Relaxed point defects in In4SnSe4 (I-4)

Each is one defect in a periodic cell, named by the atoms that it adds and removes. Nearby atoms may have rearranged, and its site needn't be the most stable one. Unless it was free, the lattice is the bulk crystal's, which may come from another functional.

One interstitial H atom (HIn24Se24Sn6, charge +1), loosely relaxed in r2SCAN+rVV10:
55
Lattice="0 -9.5659 0 9.5659 0 0 0 0 18.2579" pbc="T T T"
In 3.773 -1.994 0.058
Se 7.806 -8.683 1.443
Se 1.725 -0.969 1.445
Se 3.883 -6.547 1.488
Sn 0.027 -4.78 1.461
Se 5.7 -3.101 1.524
In 2.997 -8.663 2.779
In 6.697 -1.06 2.885
In 8.238 -6.609 2.98
In 1.028 -2.878 3.162
Se 0.986 -7.523 4.332
Se 3.087 -3.856 4.535
Se 6.385 -5.638 4.55
Se 8.66 -1.714 4.56
Sn 4.82 -0.012 4.592
H 0.715 -8.657 5.281
In 7.614 -3.729 5.948
In 2.025 -5.644 6.15
In 5.81 -7.618 6.225
In 3.763 -1.924 6.231
Se 7.862 -8.649 7.546
Se 1.707 -0.898 7.549
Sn 9.49 -4.77 7.648
Se 5.695 -3.057 7.647
Se 3.925 -6.519 7.723
In 2.838 -8.576 9.049
In 6.72 -1.008 9.005
In 8.531 -6.749 9.281
In 0.99 -2.823 9.263
Se 6.48 -5.708 10.587
Se 3.055 -3.872 10.559
Se 0.898 -7.858 10.698
Se 8.638 -1.7 10.695
Sn 4.789 -0.018 10.671
In 1.938 -5.791 12.024
In 7.615 -3.778 12.02
In 5.789 -7.621 12.295
In 3.757 -1.976 12.282
Se 7.841 -8.673 13.612
Se 1.696 -0.948 13.606
Se 3.854 -6.501 13.72
Sn 9.556 -4.792 13.662
Se 5.681 -3.116 13.708
In 2.814 -8.571 15.024
In 6.715 -1.055 15.024
In 8.55 -6.75 15.288
In 0.999 -2.857 15.313
Sn 4.753 -0.056 16.647
Se 0.888 -7.908 16.735
Se 6.517 -5.701 16.653
Se 3.035 -3.921 16.666
Se 8.64 -1.708 16.738
In 1.925 -5.881 18.072
In 7.639 -3.76 18.08
In 5.791 -7.671 18.252

One interstitial H atom (HIn24Se24Sn6, charge -1), loosely relaxed in r2SCAN+rVV10:
55
Lattice="0 -9.5659 0 9.5659 0 0 0 0 18.2579" pbc="T T T"
In 5.793 -7.613 0.131
In 3.736 -1.914 0.139
Se 7.818 -8.639 1.504
Sn 9.538 -4.786 1.51
Se 5.694 -3.032 1.541
Se 1.691 -0.884 1.488
Se 3.855 -6.491 1.558
In 2.825 -8.528 2.947
In 6.655 -0.983 2.953
In 8.496 -6.693 3.181
In 0.919 -2.814 3.155
Se 6.446 -5.64 4.465
Se 2.976 -3.832 4.465
Sn 4.74 -9.524 4.631
Se 0.874 -7.804 4.602
Se 8.58 -1.705 4.616
In 1.865 -5.735 5.963
In 7.482 -3.718 6.041
In 5.753 -7.507 6.206
In 3.674 -1.941 6.205
Se 7.786 -8.443 7.537
Se 3.792 -6.457 7.632
Sn 9.533 -4.655 7.616
Se 5.425 -3.231 7.609
Se 1.679 -0.893 7.599
H 8.338 -2.012 7.759
In 7.085 -1.242 8.779
In 2.955 -8.588 8.978
In 8.613 -6.651 9.238
In 0.988 -2.784 9.351
Sn 5.061 -0.141 10.389
Se 0.998 -7.854 10.641
Se 6.57 -5.673 10.64
Se 3.088 -3.871 10.605
Se 8.766 -1.687 10.954
In 1.99 -5.821 12.018
In 7.68 -3.774 12.123
In 5.856 -7.734 12.156
In 3.875 -1.881 12.192
Se 3.947 -6.588 13.638
Se 1.819 -0.914 13.62
Se 7.861 -8.673 13.674
Sn 0.059 -4.852 13.709
Se 5.702 -3.064 13.747
In 2.898 -8.553 15.074
In 6.734 -1.034 15.097
In 1.074 -2.855 15.278
In 8.564 -6.755 15.355
Se 6.509 -5.704 16.687
Se 3.078 -3.861 16.719
Se 8.694 -1.738 16.736
Se 0.959 -7.869 16.774
Sn 4.805 -0.003 16.752
In 1.926 -5.797 18.134
In 7.626 -3.753 18.114

One interstitial H atom (HIn24Se24Sn6, atomic moments summing to 0.6 μB), relaxed in r2SCAN+rVV10:
55
Lattice="0 -9.5659 0 9.5659 0 0 0 0 18.2579" pbc="T T T"
In 5.785 -7.607 0.131
In 3.732 -1.909 0.14
Se 7.819 -8.644 1.495
Sn 9.54 -4.786 1.504
Se 5.69 -3.036 1.543
Se 1.684 -0.869 1.489
Se 3.851 -6.487 1.566
In 2.807 -8.514 2.949
In 6.661 -0.99 2.928
In 0.931 -2.809 3.137
In 8.503 -6.702 3.165
Se 6.437 -5.675 4.474
Se 2.993 -3.818 4.473
Sn 4.739 -9.534 4.606
Se 0.866 -7.786 4.634
Se 8.577 -1.718 4.618
In 1.862 -5.7 5.95
In 7.467 -3.74 5.971
In 5.731 -7.543 6.213
In 3.649 -1.915 6.2
Se 7.803 -8.487 7.545
Se 3.786 -6.438 7.639
Sn 9.508 -4.627 7.638
Se 5.463 -3.163 7.626
Se 1.654 -0.887 7.611
H 8.341 -2.196 7.824
In 7.086 -1.246 8.749
In 2.947 -8.577 8.957
In 8.591 -6.657 9.257
In 1.019 -2.78 9.382
Sn 5.045 -0.118 10.405
Se 1.013 -7.838 10.626
Se 6.557 -5.672 10.639
Se 3.109 -3.868 10.6
Se 8.698 -1.674 10.911
In 2.004 -5.814 12.018
In 7.668 -3.785 12.132
In 5.889 -7.733 12.179
In 3.899 -1.896 12.207
Se 3.954 -6.596 13.624
Se 1.828 -0.921 13.592
Se 7.881 -8.673 13.677
Sn 0.076 -4.837 13.71
Se 5.709 -3.07 13.763
In 2.893 -8.555 15.067
In 6.745 -1.029 15.114
In 1.087 -2.842 15.288
In 8.557 -6.74 15.357
Se 6.506 -5.697 16.688
Se 3.082 -3.859 16.72
Se 8.708 -1.732 16.743
Sn 4.8 0.001 16.75
Se 0.956 -7.859 16.759
In 1.931 -5.798 18.128
In 7.625 -3.747 18.111
